Relaxed point defects in Bi6O8S (R-3)

Each is one defect in a periodic cell, named by the atoms that it adds and removes. Nearby atoms may have rearranged, and its site needn't be the most stable one. Unless it was free, the lattice is the bulk crystal's, which may come from another functional.

O in place of one Bi atom (Bi23O33S4, charge -1), loosely relaxed in r2SCAN:
60
Lattice="-6.8855 -3.9753 6.829 0 7.9507 6.829 -6.8855 3.9753 -6.829" pbc="T T T"
O -7.894 1.612 -2.662
O -4.361 4.309 -2.708
O -8.505 5.984 -2.665
Bi -5.663 1.927 -1.84
Bi -9.322 3.975 -1.825
Bi -5.703 6.065 -1.838
O -6.898 7.959 -1.297
O -10.406 1.972 -1.211
O -3.439 2.013 -1.244
S -0.052 0.091 0.01
S -3.428 5.866 0.03
S -7.022 0.09 0.06
O -6.511 3.689 0.634
Bi -7.815 2.326 1.697
Bi -4.713 3.877 1.823
Bi -11.266 -0.207 1.911
Bi -4.372 -0.05 1.922
Bi -1.166 2.259 1.937
Bi -11.718 3.816 1.941
Bi -4.709 8.042 2.016
Bi -8.287 9.804 1.963
O -9.15 -0.391 2.682
O -2.213 -0.31 2.729
O -6.005 1.949 2.699
O -5.258 5.741 2.683
O -5.559 10.152 2.732
O -12.988 2.094 2.761
O -1.979 4.219 2.799
O -8.163 5.762 2.765
O -9.657 8.274 2.793
O -8.578 4.391 2.882
O -8.536 2.047 4.05
O -4.333 0.361 4.116
O -7.775 6.204 4.089
O -11.285 3.589 4.165
O -4.553 3.645 4.187
O -0.908 6.326 4.174
O -5.006 7.979 4.198
Bi -5.681 5.678 4.803
Bi -5.749 -2.064 4.942
Bi -9.276 -0.032 4.883
Bi -5.761 2.041 4.966
Bi -9.068 3.821 5.044
Bi -2.171 3.885 5.022
Bi -12.736 5.923 4.975
Bi -2.347 8.084 4.96
Bi -9.289 8.157 4.977
O -6.891 3.934 5.642
S -3.59 1.941 6.808
O -3.474 6.011 7.713
O -6.863 -0.01 7.796
O -10.381 5.918 7.758
Bi -4.652 4.356 8.696
Bi -8.364 5.767 8.681
Bi -7.785 1.877 8.818
O -9.565 3.983 9.523
O -5.516 6.268 9.518
O -5.672 1.607 9.604
O -5.126 4.034 10.927
O -7.906 5.538 10.897

O in place of one Bi atom (Bi23O33S4, charge -3), loosely relaxed in r2SCAN:
60
Lattice="-6.8855 -3.9753 6.829 0 7.9507 6.829 -6.8855 3.9753 -6.829" pbc="T T T"
O -9.002 3.621 -3.98
O -7.764 1.525 -2.583
O -8.535 6.022 -2.603
Bi -5.59 1.984 -1.78
Bi -9.348 3.966 -1.752
Bi -5.788 6.094 -1.83
O -3.32 2.132 -1.282
O -6.951 7.979 -1.265
O -10.362 1.999 -1.223
S -0.082 0.111 0.037
S -6.615 0.003 0.1
O -6.37 3.592 0.415
Bi -7.832 2.429 1.599
Bi -4.702 3.916 1.824
Bi -11.302 -0.142 1.906
Bi -4.293 -0.093 1.918
O -8.372 4.539 1.923
Bi -1.16 2.274 1.976
Bi -11.579 3.892 1.991
Bi -4.687 8.013 2.011
Bi -8.176 9.805 2.044
O -9.148 -0.352 2.645
O -5.995 2.138 2.645
O -5.325 5.783 2.684
O -5.589 10.24 2.745
O -13.021 1.999 2.802
O -2.016 4.263 2.829
O -9.524 4.701 2.79
O -9.521 8.181 2.835
O -8.516 2.26 3.874
O -4.348 0.333 4.139
O -11.206 0.435 4.103
O -11.936 7.998 4.148
O -4.445 3.582 4.169
O -11.427 3.669 4.233
O -0.889 6.359 4.16
O -4.935 8.034 4.186
O -7.815 6.223 4.419
Bi -9.246 0.112 4.837
Bi -5.795 2.094 4.898
Bi -9.015 4.072 4.884
Bi -5.802 5.859 4.881
Bi -2.264 8.136 4.949
Bi -5.607 -2.026 4.952
Bi -2.285 3.914 5.013
Bi -12.74 5.872 4.963
Bi -9.085 7.992 4.978
O -6.87 3.95 5.593
S -3.739 1.936 6.83
S -10.261 1.967 6.847
O -6.937 -0.005 7.837
O -10.39 5.952 7.774
O -3.371 5.991 7.793
Bi -8.364 5.784 8.674
Bi -7.783 1.865 8.778
Bi -4.556 4.301 8.79
O -9.535 3.999 9.498
O -5.644 1.668 9.578
O -5.418 6.236 9.55
O -7.853 5.563 10.845

O in place of one Bi atom (Bi23O33S4, charge +2, atomic moments summing to 0.8 μB), loosely relaxed in r2SCAN:
60
Lattice="-6.8855 -3.9753 6.829 0 7.9507 6.829 -6.8855 3.9753 -6.829" pbc="T T T"
O -7.896 1.579 -2.612
O -4.304 4.305 -2.636
O -8.376 6.037 -2.602
Bi -9.216 3.921 -1.906
Bi -5.704 1.863 -1.756
Bi -5.585 6.08 -1.815
O -6.734 8.004 -1.373
O -10.387 2.015 -1.257
O -3.418 1.962 -1.24
S -13.712 0.095 0.034
S -6.897 0.038 0.16
S -10.023 5.981 0.279
O -6.485 3.562 0.496
O -8.827 5.553 1.389
Bi -7.777 2.187 1.519
Bi -4.287 -0.018 1.947
Bi -11.68 3.797 1.92
Bi -4.902 3.984 1.942
Bi -11.269 -0.196 1.964
Bi -1.11 2.27 2.013
O -9.045 4.374 2.042
Bi -8.235 9.77 1.996
Bi -4.752 8.128 2.097
O -5.902 2.031 2.613
O -9.111 -0.411 2.711
O -5.865 5.718 2.671
O -2.086 -0.295 2.755
O -12.893 2.171 2.84
O -1.964 4.255 2.763
O -9.618 8.216 2.796
O -5.547 10.145 2.801
O -8.136 2.245 3.929
O -7.939 -2.356 4.169
O -4.233 0.497 4.172
O -10.99 3.586 4.155
O -0.849 6.279 4.218
O -4.815 3.805 4.305
O -5.093 7.885 4.276
O -8.425 5.649 4.586
Bi -5.946 2.056 4.811
Bi -6.118 5.7 4.817
Bi -9.24 -0.28 4.885
Bi -1.935 4.059 4.944
Bi -5.72 -2.003 5.008
Bi -12.624 6.019 4.998
Bi -2.317 8.009 5.024
Bi -9.375 8.133 4.96
Bi -9.009 3.72 5.094
O -7.079 3.756 6.02
S -10.13 2.266 6.855
O -6.846 0.016 7.803
O -10.398 5.902 7.843
O -3.401 6.056 7.791
Bi -4.643 4.463 8.739
Bi -8.378 5.694 8.725
Bi -7.653 1.884 8.792
O -5.574 1.599 9.624
O -5.443 6.334 9.592
O -9.604 4.027 9.651
O -5.084 4.098 10.944

O in place of one Bi atom (Bi23O33S4, charge -2, atomic moments summing to 0.8 μB), loosely relaxed in r2SCAN:
60
Lattice="-6.8855 -3.9753 6.829 0 7.9507 6.829 -6.8855 3.9753 -6.829" pbc="T T T"
Bi -5.595 2.011 -1.835
Bi -9.314 3.939 -1.752
Bi -5.743 6.121 -1.826
O -3.349 2.154 -1.312
O -6.948 7.982 -1.276
O -10.334 1.982 -1.223
S -0.055 0.133 0.048
S -6.813 0.085 0.113
O -6.357 3.576 0.479
Bi -7.7 2.258 1.583
Bi -4.669 3.938 1.837
Bi -11.267 -0.134 1.882
O -8.497 4.509 1.876
Bi -4.272 -0.083 1.964
Bi -1.183 2.283 1.973
Bi -11.729 3.862 1.967
Bi -4.681 8.056 2.029
Bi -8.21 9.778 2.005
O -9.103 -0.306 2.634
O -5.907 1.98 2.651
O -5.369 5.781 2.686
O -5.54 10.24 2.742
O -2.138 -0.366 2.827
O -13.019 2.079 2.784
O -2.027 4.27 2.825
O -9.468 4.739 2.751
O -9.527 8.145 2.787
O -8.451 2.279 3.903
O -7.864 -2.349 4.047
O -11.197 0.451 4.079
O -4.314 0.319 4.154
O -1.658 2.04 4.194
O -4.516 3.633 4.174
O -11.393 3.685 4.202
O -0.907 6.377 4.182
O -4.959 8.035 4.215
O -7.773 9.463 4.189
O -7.823 6.153 4.433
Bi -9.238 0.106 4.828
Bi -5.77 2.069 4.939
Bi -5.795 5.811 4.858
Bi -5.6 -2.035 4.952
Bi -2.268 3.901 5.024
Bi -8.972 4.035 4.97
Bi -12.743 5.895 4.962
Bi -9.094 7.988 4.955
Bi -2.27 8.154 4.973
O -6.857 3.923 5.696
S -3.705 1.952 6.799
S -10.295 1.981 6.853
O -6.937 0.019 7.832
O -10.361 5.958 7.794
O -3.377 5.98 7.779
Bi -8.331 5.801 8.695
Bi -7.82 1.91 8.815
Bi -4.568 4.308 8.758
O -9.537 4.011 9.532
O -5.433 6.249 9.538
O -5.693 1.671 9.582
O -5.057 4.024 10.955

S in place of one Bi atom (Bi23O32S5, charge +1), loosely relaxed in r2SCAN:
60
Lattice="-6.8855 -3.9753 6.829 0 7.9507 6.829 -6.8855 3.9753 -6.829" pbc="T T T"
O -4.219 4.005 -2.769
O -7.872 1.583 -2.692
O -8.342 6.018 -2.682
Bi -5.599 2.1 -1.985
Bi -9.311 3.946 -1.944
Bi -5.789 6.046 -1.946
O -10.396 1.948 -1.423
O -6.837 7.866 -1.307
O -3.373 2.022 -1.051
Bi -4.462 -0.087 1.802
Bi -11.476 -0.098 1.877
Bi -7.976 1.856 1.915
Bi -1.073 2.02 1.888
Bi -11.641 3.983 1.856
Bi -4.485 7.987 1.948
Bi -8.228 9.812 1.93
Bi -4.504 4.042 2.058
O -7.056 4.413 2.134
S -8.003 5.587 2.371
O -8.626 -0.088 2.642
O -6.02 1.778 2.597
O -5.903 10.375 2.649
O -2.141 -0.28 2.684
O -12.905 1.701 2.713
O -2.33 4.214 2.682
O -9.639 8.189 2.736
O -9.281 4.92 2.888
O -4.786 5.921 2.917
O -7.477 6.307 3.678
O -8.606 2.15 3.988
O -8.096 -2.271 4.072
O -4.323 0.387 4.056
O -11.367 3.565 4.11
O -4.703 8.284 4.104
O -4.588 3.616 4.186
O -0.93 6.027 4.182
Bi -5.714 -2.037 4.894
Bi -9.17 -0.176 4.907
Bi -5.778 1.981 4.902
Bi -2.075 3.944 4.948
Bi -12.676 5.887 4.864
Bi -9.261 8.13 4.872
Bi -2.471 8.104 4.909
Bi -5.723 5.693 4.95
Bi -9.19 3.835 5.058
O -6.96 4.001 5.564
S -6.878 7.883 6.73
S -6.886 -3.889 6.794
S -10.23 1.929 6.78
S -3.734 1.916 6.764
O -3.531 5.994 7.687
O -6.868 -0.107 8.044
O -10.298 5.987 8.208
Bi -4.654 4.29 8.663
Bi -8.175 5.895 8.689
Bi -7.925 1.858 8.803
O -9.353 3.752 9.447
O -5.538 1.774 9.523
O -5.61 6.266 9.492
O -5.212 4.036 10.891

Bi in place of one O atom (Bi25O31S4, charge +1), loosely relaxed in r2SCAN:
60
Lattice="-6.8855 -3.9753 6.829 0 7.9507 6.829 -6.8855 3.9753 -6.829" pbc="T T T"
O -5.999 2.45 -4.131
O -7.998 6.223 -2.874
O -8.265 1.762 -2.799
O -4.329 3.915 -2.705
Bi -9.339 3.788 -2.199
Bi -5.598 2.053 -1.973
Bi -5.704 6.127 -1.989
O -10.505 2.098 -1.199
O -6.7 7.975 -1.165
O -3.498 1.854 -1.122
Bi -7.315 4.187 0.034
S -9.481 5.768 -0.004
S -7.211 0.162 0.142
S -3.554 5.93 0.067
Bi -4.683 -0.178 1.74
Bi -11.497 -0.142 1.841
Bi -0.943 2.083 1.778
Bi -8.115 10.017 1.792
Bi -11.559 3.994 1.855
Bi -4.559 7.917 1.873
Bi -8.292 1.985 2.05
Bi -4.466 3.942 2.127
Bi -7.855 6.278 2.291
O -1.923 -0.004 2.397
O -12.682 1.808 2.448
O -2.343 4.357 2.639
O -6.256 2.139 2.682
O -2.654 7.531 2.729
O -8.756 -0.206 2.812
O -9.577 7.576 2.797
O -8.772 4.427 2.865
O -5.41 5.633 2.992
O -4.622 0.056 3.886
O -11.279 3.795 4.004
O -0.778 6.053 4.071
O -4.929 8.079 4.116
O -4.232 3.263 4.205
O -8.474 2.045 4.337
O -7.709 6.463 4.481
Bi -5.7 -1.879 4.781
Bi -5.919 2.076 4.792
Bi -12.567 5.846 4.839
Bi -1.973 3.933 4.909
Bi -2.48 7.963 4.892
Bi -9.262 -0.277 4.966
Bi -9.026 4.014 4.966
Bi -9.386 8.175 5.008
Bi -5.774 5.955 5.107
O -6.781 4.007 5.395
S -13.641 7.843 6.732
O -6.792 0.068 8.104
O -10.451 5.835 8.177
O -3.486 5.977 8.198
Bi -7.933 1.93 8.725
Bi -4.586 4.082 8.745
Bi -8.224 5.905 8.717
O -5.942 6.183 9.315
O -5.36 1.933 9.395
O -4.969 4.223 10.856
O -8.154 5.525 10.935

Bi in place of one O atom (Bi25O31S4, charge +3), loosely relaxed in r2SCAN:
60
Lattice="-6.8855 -3.9753 6.829 0 7.9507 6.829 -6.8855 3.9753 -6.829" pbc="T T T"
O -6.111 5.533 -4.069
O -8.359 1.768 -2.735
O -8.157 6.278 -2.638
Bi -5.502 2.314 -2.051
Bi -9.193 3.721 -1.897
Bi -6.03 6.101 -1.88
O -10.353 2.021 -0.897
O -3.412 2.071 -0.871
O -6.875 7.948 -0.918
S -10.244 5.95 0.016
O -6.833 4.137 1.154
Bi -8.697 -0.775 1.552
Bi -11.834 0.002 1.642
Bi -7.914 2.457 1.888
Bi -11.533 4.001 1.888
Bi -4.648 4.072 1.945
Bi -7.988 5.981 1.86
Bi -8.266 9.984 1.891
Bi -4.623 -0.089 1.952
Bi -1.169 2.019 1.961
Bi -4.482 8.068 1.952
O -9.218 4.338 2.634
O -5.948 10.315 2.626
O -1.992 -0.03 2.693
O -5.97 1.854 2.678
O -2.429 4.24 2.73
O -5.184 6.032 2.718
O -9.408 7.599 2.706
O -6.101 -1.355 2.831
O -10.967 -0.162 3.937
O -11.629 8.405 4.049
O -8.124 2.354 4.12
O -11.749 3.704 4.101
O -7.632 5.829 4.073
O -0.792 5.839 4.095
O -4.669 8.434 4.109
O -8.104 -2.407 4.24
O -4.288 -0.022 4.154
O -4.823 3.809 4.183
Bi -5.972 2.15 4.884
Bi -8.896 4.188 4.927
Bi -12.596 5.672 4.909
Bi -9.543 8.127 4.904
Bi -5.544 -1.764 4.993
Bi -2.064 4.134 4.96
Bi -5.715 5.726 4.966
Bi -2.585 8.123 5.047
Bi -9.261 -0.152 5.184
O -6.895 4.016 5.942
S -10.236 1.756 6.729
S -6.986 7.989 6.663
S -0.124 7.937 6.801
O -10.454 6.164 7.614
O -6.836 -0.096 8.092
O -3.552 5.985 8.146
Bi -4.397 3.891 8.597
Bi -7.956 1.665 8.691
Bi -7.42 4.797 9.154
O -5.289 1.909 9.5
O -9.427 3.698 9.559

Bi in place of one O atom (Bi25O31S4, charge +5), loosely relaxed in r2SCAN:
60
Lattice="-6.8855 -3.9753 6.829 0 7.9507 6.829 -6.8855 3.9753 -6.829" pbc="T T T"
O -5.981 5.556 -4.108
O -8.172 6.165 -2.67
O -8.028 1.631 -2.629
O -4.336 3.957 -2.573
Bi -9.208 3.983 -1.905
Bi -5.932 6.096 -1.878
Bi -5.506 2.174 -1.845
O -10.346 2.148 -1.098
O -6.842 7.964 -1.081
O -3.395 2.035 -0.899
S -13.471 0.039 0.029
S -3.523 5.886 0.07
S -7.601 -0.319 0.59
O -6.805 4.214 0.984
Bi -8.082 2.626 1.637
Bi -4.018 -0.113 1.779
Bi -11.523 -0.045 1.946
Bi -1.035 2.08 1.942
Bi -11.556 4.023 1.882
Bi -4.692 3.935 1.995
Bi -7.8 6.067 2.006
Bi -8.102 9.752 2.01
Bi -4.792 8.092 2.061
O -1.956 -0.229 2.649
O -6.248 1.97 2.64
O -2.763 7.531 2.605
O -5.448 -1.468 2.74
O -2.324 4.243 2.682
O -8.991 4.398 2.688
O -9.45 7.755 2.681
O -5.509 5.76 2.827
O -5.747 10.247 2.777
Bi -7.143 -0.173 3.067
O -8.879 1.903 3.818
O -4.102 0.61 3.926
O -11.546 3.671 4.09
O -0.817 6.056 4.135
O -11.694 8.119 4.139
O -4.52 3.72 4.232
O -7.699 6.411 4.21
O -4.663 8.256 4.269
Bi -2.46 8.255 4.727
Bi -9.196 3.758 4.802
Bi -2.081 4.084 4.929
Bi -12.594 5.778 4.914
Bi -9.275 8.011 4.884
Bi -5.573 2.076 4.993
Bi -5.839 5.659 4.984
Bi -5.463 -2.097 5.164
Bi -9.446 0.067 5.389
O -6.99 3.86 5.368
S -3.462 2.017 6.816
O -10.504 5.739 7.888
O -3.291 5.909 7.979
O -6.8 -0.064 8.195
Bi -8.53 5.137 8.184
Bi -7.906 1.789 8.806
Bi -4.542 4.081 8.765
O -5.334 1.915 9.486
O -8.431 5.824 10.25

Bi in place of one O atom (Bi25O31S4, charge -1), loosely relaxed in r2SCAN:
60
Lattice="-6.8855 -3.9753 6.829 0 7.9507 6.829 -6.8855 3.9753 -6.829" pbc="T T T"
O -8.325 1.855 -2.727
O -4.321 3.783 -2.723
O -8.019 6.289 -2.725
Bi -5.569 1.969 -1.952
Bi -9.29 3.846 -1.955
Bi -5.822 6.119 -1.948
O -3.47 1.818 -1.032
O -10.455 2.095 -1.034
O -6.745 8.006 -1.026
Bi -6.866 3.948 0.045
S -7.044 -0.01 0.072
S -3.359 5.847 0.075
S -10.261 6.1 0.077
Bi -11.526 -0.202 1.869
Bi -4.706 -0.073 1.851
Bi -0.948 2.05 1.865
Bi -11.467 4.123 1.865
Bi -4.466 7.889 1.856
Bi -8.195 10.08 1.868
Bi -8.227 1.909 1.968
Bi -4.429 3.848 1.969
Bi -8.003 6.162 1.965
O -1.929 0.05 2.599
O -12.787 1.614 2.623
O -5.966 10.239 2.603
O -8.791 -0.222 2.72
O -6.236 1.961 2.748
O -2.297 4.422 2.711
O -9.554 7.76 2.703
O -8.976 4.428 2.753
O -5.468 5.545 2.75
O -8.186 -2.379 4.117
O -4.546 0.092 4.056
O -11.429 3.884 4.071
O -0.725 6.021 4.109
O -4.688 7.94 4.065
O -11.739 8.278 4.114
O -8.72 2.025 4.168
O -4.275 3.347 4.165
O -7.651 6.552 4.159
Bi -5.65 -1.83 4.89
Bi -9.243 -0.291 4.916
Bi -5.782 2.066 4.866
Bi -9.092 3.963 4.876
Bi -2.026 4.067 4.912
Bi -12.53 5.8 4.892
Bi -5.79 5.892 4.868
Bi -2.475 7.946 4.894
Bi -9.396 8.152 4.908
O -6.886 3.975 5.248
S -6.876 -3.954 6.79
O -6.711 0.025 8.134
O -10.388 5.806 8.101
O -3.549 6.099 8.085
Bi -7.881 1.912 8.726
Bi -4.601 4.154 8.727
Bi -8.177 5.867 8.726
O -5.29 2.008 9.483
O -9.379 3.608 9.477
O -5.952 6.324 9.472

Bi in place of one O atom (Bi25O31S4, charge -3), loosely relaxed in r2SCAN:
60
Lattice="-6.8855 -3.9753 6.829 0 7.9507 6.829 -6.8855 3.9753 -6.829" pbc="T T T"
O -4.354 4.112 -2.689
O -8.13 1.797 -2.634
O -8.189 6.051 -2.622
Bi -5.692 6.158 -1.965
Bi -5.588 1.915 -1.929
Bi -9.31 3.867 -1.877
O -3.44 1.882 -1.297
O -6.798 8.018 -1.178
O -10.485 2.075 -1.063
S -0.023 0.002 0.018
S -7.005 0.109 0.122
Bi -6.805 4.035 0.11
S -3.36 5.797 0.082
S -10.299 5.98 0.069
Bi -11.334 -0.153 1.918
Bi -4.555 0.187 1.883
Bi -11.625 3.942 1.856
Bi -4.567 8.104 1.887
Bi -8.301 9.935 1.932
Bi -8.157 2.043 1.96
Bi -1.142 2.08 1.954
Bi -4.336 3.61 1.952
Bi -7.836 6.067 2.097
O -2.045 -0.069 2.621
O -12.765 1.939 2.618
O -5.663 10.153 2.616
O -8.986 -0.355 2.742
O -6.131 1.946 2.756
O -1.98 4.235 2.791
O -8.797 4.283 2.799
O -9.603 8.057 2.798
O -5.845 5.566 2.873
O -4.494 0.211 4.072
O -11.278 3.817 4.089
O -4.911 7.904 4.067
O -8.54 1.999 4.229
O -4.301 3.432 4.225
O -7.902 6.373 4.431
Bi -5.731 -1.916 4.898
Bi -12.64 5.932 4.908
Bi -2.355 7.939 4.907
Bi -9.284 -0.13 4.979
Bi -5.738 2.054 4.968
Bi -9.038 3.945 4.951
Bi -2.093 3.897 5.013
Bi -5.88 5.891 4.967
Bi -9.341 8.164 5.019
O -6.845 3.932 5.51
O -6.788 0.066 7.798
O -10.343 5.889 7.887
O -3.466 6.062 7.896
Bi -7.781 1.864 8.731
Bi -4.644 4.362 8.767
Bi -8.186 5.805 8.777
O -5.554 1.795 9.506
O -9.482 3.855 9.497
O -5.773 6.242 9.5
O -7.712 2.306 10.971
O -5.013 4.154 10.995
O -7.943 5.465 10.966

Bi in place of one O atom (Bi25O31S4, charge +2, atomic moments summing to 0.8 μB), loosely relaxed in r2SCAN:
60
Lattice="-6.8855 -3.9753 6.829 0 7.9507 6.829 -6.8855 3.9753 -6.829" pbc="T T T"
O -6.021 2.468 -4.126
O -8.028 6.203 -2.867
O -8.279 1.763 -2.8
O -4.321 3.956 -2.711
Bi -9.367 3.79 -2.217
Bi -5.617 2.043 -1.97
Bi -5.692 6.117 -2.025
O -10.529 2.112 -1.219
O -6.672 7.967 -1.242
O -3.521 1.857 -1.133
S -9.472 5.777 0.011
S -7.176 0.203 0.123
Bi -7.324 4.276 0.081
S -3.515 5.922 0.057
Bi -4.661 -0.191 1.723
Bi -11.511 -0.149 1.845
Bi -0.969 2.087 1.791
Bi -11.578 3.963 1.836
Bi -8.123 10.02 1.791
Bi -4.555 7.906 1.877
Bi -8.281 1.87 2.103
Bi -4.443 3.961 2.129
Bi -7.858 6.35 2.325
O -1.969 -0.011 2.388
O -12.707 1.813 2.487
O -6.244 2.134 2.666
O -2.326 4.371 2.65
O -2.652 7.523 2.726
O -8.72 -0.197 2.821
O -8.724 4.445 2.815
O -9.616 7.56 2.843
O -5.382 5.655 2.993
O -4.605 0.071 3.872
O -11.252 3.658 3.978
O -4.948 8.083 4.114
O -4.212 3.27 4.202
O -8.459 2.02 4.321
O -7.711 6.462 4.507
Bi -5.733 -1.878 4.779
Bi -5.883 2.073 4.781
Bi -12.566 5.878 4.841
Bi -1.958 3.95 4.895
Bi -8.991 4.016 4.915
Bi -2.487 7.96 4.887
Bi -9.285 -0.269 5.001
Bi -9.399 8.188 5.031
Bi -5.761 5.954 5.107
O -6.775 3.999 5.369
S -13.659 7.863 6.739
O -6.804 0.058 8.094
O -10.446 5.845 8.238
O -3.494 5.943 8.191
Bi -7.923 1.941 8.722
Bi -8.224 5.886 8.723
Bi -4.606 4.074 8.759
O -5.94 6.187 9.32
O -5.337 1.887 9.427
O -7.659 2.118 10.907
O -5.016 4.213 10.868
O -8.174 5.531 10.919

Bi in place of one O atom (Bi25O31S4, charge +4, atomic moments summing to 0.7 μB), loosely relaxed in r2SCAN:
60
Lattice="-6.8855 -3.9753 6.829 0 7.9507 6.829 -6.8855 3.9753 -6.829" pbc="T T T"
O -6.016 5.555 -4.113
O -8.187 6.181 -2.688
O -7.935 1.584 -2.628
O -4.402 3.954 -2.575
Bi -5.545 2.11 -1.862
Bi -9.221 3.995 -1.901
Bi -5.956 6.1 -1.882
O -10.351 2.157 -1.222
O -6.87 7.969 -1.086
O -3.392 2.009 -0.916
S -10.295 5.974 0.013
S -3.515 5.884 0.056
O -6.845 4.212 0.955
Bi -8.108 2.627 1.642
Bi -4.094 -0.131 1.806
Bi -11.543 -0.048 1.946
Bi -1.067 2.067 1.926
Bi -11.583 3.995 1.889
Bi -4.729 3.943 1.997
Bi -7.821 6.08 1.968
Bi -4.699 8.099 2.035
Bi -8.117 9.764 1.998
O -2.695 7.528 2.613
O -1.997 -0.251 2.671
O -6.28 2.036 2.665
O -2.334 4.251 2.666
O -8.999 4.401 2.671
O -9.46 7.773 2.707
O -5.502 -1.467 2.806
O -5.534 5.787 2.787
O -5.742 10.218 2.751
Bi -7.244 -0.067 3.154
O -8.886 1.968 3.842
O -4.104 0.661 3.942
O -11.567 3.659 4.082
O -0.831 6.064 4.12
O -11.778 8.068 4.131
O -4.526 3.727 4.212
O -7.729 6.381 4.18
O -4.66 8.217 4.236
Bi -9.186 3.823 4.812
Bi -2.426 8.193 4.764
Bi -2.106 4.089 4.91
Bi -12.614 5.802 4.907
Bi -9.2 8.008 4.932
Bi -5.58 2.078 5.019
Bi -5.855 5.703 4.985
Bi -5.504 -2.084 5.084
Bi -9.495 0.046 5.361
O -7.01 3.896 5.406
S -13.545 7.906 6.879
S -7.246 7.584 7.216
O -10.346 5.827 8.035
O -3.335 5.91 7.981
O -6.821 -0.087 8.176
Bi -8.363 5.205 8.275
Bi -7.916 1.793 8.78
Bi -4.545 4.071 8.785
O -5.36 1.891 9.469
O -8.234 5.71 10.395

Bi in place of one S atom (Bi25O32S3, charge -1), relaxed in r2SCAN:
60
Lattice="-6.8855 -3.9753 6.829 0 7.9507 6.829 -6.8855 3.9753 -6.829" pbc="T T T"
O -5.775 2.432 -4.067
O -8.782 3.777 -4.06
O -6.101 5.722 -4.066
O -7.956 1.551 -2.622
O -4.258 4.243 -2.625
O -8.428 6.101 -2.619
Bi -5.658 2.005 -1.918
Bi -9.204 3.883 -1.915
Bi -5.806 6.023 -1.919
O -10.361 1.994 -1.354
O -3.444 1.947 -1.334
O -6.859 7.968 -1.347
O -6.885 3.974 1.413
Bi -4.483 -0.076 1.907
Bi -7.983 2.058 1.937
Bi -11.599 3.92 1.906
Bi -4.674 3.982 1.933
Bi -7.998 5.882 1.936
Bi -4.573 8.072 1.902
Bi -11.35 -0.04 1.979
Bi -1.178 2.115 1.974
Bi -8.122 9.848 1.975
O -8.718 -0.144 2.733
O -6.041 1.681 2.695
O -9.291 4.387 2.699
O -2.394 4.44 2.736
O -5.321 5.85 2.698
O -9.542 7.616 2.734
O -4.233 0.324 4.087
O -8.41 2.118 4.113
O -11.375 3.504 4.088
O -4.514 3.57 4.111
O -7.726 6.226 4.114
O -5.05 8.094 4.08
Bi -5.637 -1.903 4.842
Bi -12.598 5.829 4.842
Bi -2.428 7.983 4.846
Bi -9.194 -0.156 4.914
Bi -5.795 2.062 4.879
Bi -9.088 3.976 4.885
Bi -2.173 4.023 4.913
Bi -5.779 5.873 4.882
Bi -9.293 8.02 4.906
O -6.884 3.974 5.462
S -10.325 1.993 6.824
S -3.451 1.979 6.823
S -6.876 7.936 6.82
O -6.922 -0.03 8.147
O -3.404 5.943 8.159
O -10.33 6.002 8.164
Bi -7.954 1.918 8.738
Bi -4.571 4.081 8.733
Bi -8.13 5.931 8.736
O -5.367 1.833 9.441
O -9.502 3.71 9.441
O -5.798 6.371 9.439
O -7.677 2.229 10.891
O -4.987 4.16 10.884
O -8.019 5.534 10.891
Bi -6.885 3.975 13.651
